Relaxed surfaces of Hf2ZrC2 (R-3m)

Miller indices refer to the conventional cell with roughly a = 3.3 Å, c = 24.1 Å. A slab's termination, or an adsorbate's site, needn't be the most stable one. Unless it was free, the lattice is the bulk crystal's, which may come from another functional.

A (0 1 -1 11) slab (12 C, 12 Hf and 6 Zr atoms), relaxed in r2SCAN:
30
Lattice="3.3087 0 0 1.6544 13.2183 0 0 0 25.4934" pbc="T T F"
Hf 3.309 3.392 7.584
C 1.654 4.775 7.889
Zr 3.309 6.379 8.527
C 1.654 8.05 8.931
Hf 1.654 1.027 9.265
Hf 3.309 9.399 9.393
C 3.309 2.474 9.572
Zr 1.654 4.14 10.207
C 3.309 5.749 10.684
Hf 1.654 11.933 11
Hf 1.654 7.255 11.087
C 1.654 0.206 11.297
Zr 3.309 1.834 11.881
C 1.654 3.458 12.443
Hf 3.309 9.659 12.661
Hf 3.309 4.942 12.832
C 1.654 11.144 13.05
Zr 3.309 12.768 13.613
C 3.309 1.177 14.196
Hf 1.654 7.347 14.406
Hf 1.654 2.669 14.493
C 3.309 8.852 14.81
Zr 1.654 10.462 15.287
C 3.309 12.127 15.922
Hf 3.309 5.203 16.101
Hf 3.309 0.357 16.229
C 1.654 6.552 16.563
Zr 3.309 8.223 16.966
C 1.654 9.826 17.604
Hf 3.309 11.209 17.91

A (01-18) slab (12 C, 12 Hf and 6 Zr atoms), relaxed in r2SCAN:
30
Lattice="3.3087 0 0 0 11.078 0 0 0 26.1807" pbc="T T F"
Hf 0 3.994 7.59
C 1.654 5.425 7.646
Zr 0 7.116 8.027
C 1.654 8.835 8.165
Hf 0 10.238 8.428
Hf 1.654 1.965 9.605
C 0 3.472 9.694
Zr 1.654 5.178 10.039
C 0 6.841 10.258
Hf 1.654 8.396 10.427
Hf 0 11.051 11.599
C 1.654 1.494 11.754
Zr 0 3.196 12.08
C 1.654 4.872 12.368
Hf 0 6.394 12.483
Hf 1.654 9.052 13.698
C 0 10.574 13.813
Zr 1.654 1.172 14.101
C 0 2.874 14.427
Hf 1.654 4.395 14.582
Hf 0 7.05 15.754
C 1.654 8.605 15.923
Zr 0 10.268 16.141
C 1.654 0.896 16.487
Hf 0 2.403 16.575
Hf 1.654 5.209 17.752
C 0 6.611 18.016
Zr 1.654 8.33 18.154
C 0 10.021 18.535
Hf 1.654 0.374 18.59

A (01-15) slab (12 C, 12 Hf and 6 Zr atoms), relaxed in r2SCAN:
30
Lattice="3.3087 0 0 1.6544 9.3351 0 0 0 27.9426" pbc="T T F"
C 3.308 5.213 7.731
Hf 1.654 6.614 7.655
C 3.308 1.821 7.937
Zr 1.654 3.484 7.948
Hf 1.653 0.354 8.142
Hf 3.309 5.262 10.023
C 1.654 3.719 10.189
Zr 3.308 2.036 10.314
C 1.654 0.305 10.367
Hf 1.654 8.153 10.546
Hf 1.654 3.76 12.451
Zr 1.654 0.541 12.737
C 3.308 2.253 12.66
C 1.654 8.166 12.818
Hf 3.308 6.675 13.05
Hf 3.309 2.273 14.893
C 1.654 0.782 15.124
Zr 1.654 8.407 15.206
C 3.309 6.695 15.282
Hf 1.654 5.188 15.492
Hf 1.655 0.795 17.397
Zr 3.309 6.913 17.629
C 1.655 8.643 17.576
C 1.655 5.229 17.753
Hf 3.309 3.686 17.92
Hf 1.656 8.594 19.801
Zr 1.655 5.464 19.995
C 3.309 7.127 20.005
C 3.309 3.735 20.212
Hf 1.654 2.334 20.288
